Relaxed structures: P3121 Te(10-10) on F-43m CdSe(110)

3 cells of Te(10-10) on 3 of CdSe(110), with [1-21-3] along [1-1-2]; the film is strained by +2.7% and −3.3% in the plane and −0.6% along its normal. The learned potential PET-MAD placed the film on the substrate, for up to three pairs of terminations. DFT then relaxed up to 6 Å on each side of the interface, with the rest of the substrate held and the rest of the film rigid, and the same atoms of each slab alone.

The interface (Cd33Se33Te54), relaxed in r2SCAN+rVV10:
120
Lattice="4.3211 6.1109 0 -8.6421 6.1109 0 0 0 60.48" pbc="T T F"
Se -2.155 1.693 7.314
Se -6.476 7.804 7.314
Se -2.155 7.804 7.314
Cd 0.005 0.479 8.046
Cd -4.316 6.59 8.046
Cd 0.005 6.59 8.046
Cd -2.156 3.071 9.539
Cd 2.165 3.071 9.539
Cd -2.156 9.182 9.539
Se -4.318 4.598 9.708
Se 0.003 4.598 9.708
Se -4.318 10.708 9.708
Se -2.156 1.574 11.776
Se -6.477 7.685 11.776
Se -2.156 7.685 11.776
Cd 0.005 0.041 11.865
Cd -4.316 6.152 11.865
Cd 0.005 6.152 11.865
Cd -2.16 3.055 13.97
Cd 2.16 3.055 13.97
Se -4.321 4.583 13.97
Se 0 4.583 13.97
Cd -2.16 9.166 13.97
Se -4.321 10.694 13.97
Cd 0 0 16.131
Se -2.161 1.528 16.131
Cd -4.321 6.111 16.131
Cd 0 6.111 16.131
Se -6.482 7.639 16.131
Se -2.161 7.639 16.131
Cd -2.16 3.055 18.291
Cd 2.16 3.055 18.291
Se -4.321 4.583 18.291
Se 0 4.583 18.291
Cd -2.16 9.166 18.291
Se -4.321 10.694 18.291
Cd 0 0 20.452
Se -2.16 1.528 20.452
Cd -4.321 6.111 20.452
Cd 0 6.111 20.452
Se -6.482 7.639 20.452
Se -2.161 7.639 20.452
Cd -2.16 3.055 22.613
Cd 2.16 3.055 22.613
Se -4.321 4.583 22.613
Se 0 4.583 22.613
Cd -2.16 9.166 22.613
Se -4.321 10.694 22.613
Cd 0.002 0.012 24.741
Cd -0.003 6.168 24.705
Se -2.152 1.559 24.779
Cd -4.321 6.111 24.776
Se -6.483 7.647 24.775
Se -2.169 7.671 24.804
Se 0.001 4.597 26.835
Se -4.302 10.611 26.849
Cd -2.195 3.134 26.931
Cd 2.135 3.032 26.977
Se -4.36 4.643 26.991
Cd -2.126 9.095 27.068
Cd 0.044 0.344 28.521
Cd -0.001 6.504 28.579
Cd -4.345 6.486 28.879
Se -2.107 1.638 29.073
Se -6.553 7.824 29.218
Se -2.116 7.764 29.33
Te 2.38 4.156 31.802
Te -4.635 6.017 32.033
Te 0.943 8.224 31.993
Te 3.722 6.453 32.78
Te -1.931 4.428 32.904
Te -3.41 8.519 32.918
Te 0.592 3.346 33.797
Te -6.73 5.348 33.805
Te -0.913 7.479 33.953
Te -3.965 4.017 35.72
Te 1.793 6.056 35.695
Te -5.39 8.078 35.698
Te -1.149 2.271 36.696
Te -2.59 6.345 36.696
Te -4.03 10.418 36.696
Te -0.097 5.404 37.704
Te -7.299 7.441 37.704
Te -1.538 9.478 37.704
Te 2.541 4.036 39.524
Te -4.661 6.073 39.524
Te 1.1 8.11 39.524
Te -1.87 4.308 40.54
Te 3.892 6.344 40.54
Te -3.31 8.382 40.54
Te 0.623 3.367 41.548
Te -6.579 5.404 41.548
Te -0.818 7.441 41.548
Te -3.941 4.036 43.368
Te 1.82 6.073 43.368
Te -5.381 8.11 43.368
Te -1.149 2.271 44.385
Te -2.59 6.345 44.385
Te -4.03 10.418 44.385
Te -0.097 5.404 45.393
Te -7.299 7.441 45.393
Te -1.538 9.478 45.393
Te 2.541 4.036 47.213
Te -4.661 6.073 47.213
Te 1.1 8.11 47.213
Te -1.87 4.308 48.229
Te 3.892 6.344 48.229
Te -3.31 8.382 48.229
Te 0.649 3.385 49.227
Te -6.553 5.421 49.227
Te -0.791 7.458 49.227
Te -3.811 4.108 51.131
Te 1.95 6.145 51.131
Te -5.252 8.182 51.131
Te -1.022 2.337 52.222
Te -2.462 6.411 52.222
Te -3.902 10.485 52.222
Te 0.036 5.513 53.118
Te -7.165 7.55 53.118
Te -1.404 9.587 53.118

The strained slab of P3121 Te(10-10) alone (Te54), relaxed in r2SCAN+rVV10:
54
Lattice="4.3211 6.1109 0 -8.6421 6.1109 0 0 0 34.56" pbc="T T F"
Te 2.417 4.093 6.736
Te -4.785 6.132 6.737
Te 0.978 8.17 6.737
Te -1.987 4.382 7.67
Te 3.772 6.416 7.67
Te -3.428 8.455 7.67
Te 0.542 3.335 8.661
Te -6.66 5.373 8.661
Te -0.898 7.412 8.661
Te -3.951 4.011 10.522
Te 1.811 6.047 10.522
Te -5.391 8.084 10.522
Te -1.133 2.266 11.514
Te -2.573 6.34 11.514
Te -4.013 10.414 11.514
Te -0.081 5.399 12.522
Te -7.282 7.436 12.522
Te -1.521 9.473 12.522
Te 2.558 4.032 14.342
Te -4.644 6.069 14.342
Te 1.117 8.106 14.342
Te -1.853 4.303 15.358
Te 3.909 6.34 15.358
Te -3.293 8.377 15.358
Te 0.64 3.362 16.366
Te -6.562 5.399 16.366
Te -0.801 7.436 16.366
Te -3.924 4.032 18.186
Te 1.837 6.069 18.186
Te -5.364 8.106 18.186
Te -1.133 2.266 19.203
Te -2.573 6.34 19.203
Te -4.013 10.414 19.203
Te -0.081 5.399 20.211
Te -7.282 7.436 20.211
Te -1.521 9.473 20.211
Te 2.558 4.032 22.031
Te -4.644 6.069 22.031
Te 1.117 8.106 22.031
Te -1.853 4.303 23.047
Te 3.909 6.34 23.047
Te -3.293 8.377 23.047
Te 0.666 3.38 24.045
Te -6.536 5.417 24.045
Te -0.774 7.454 24.045
Te -3.794 4.103 25.949
Te 1.967 6.14 25.949
Te -5.235 8.177 25.949
Te -1.005 2.332 27.04
Te -2.445 6.406 27.04
Te -3.885 10.48 27.04
Te 0.053 5.508 27.936
Te -7.149 7.545 27.936
Te -1.387 9.582 27.936
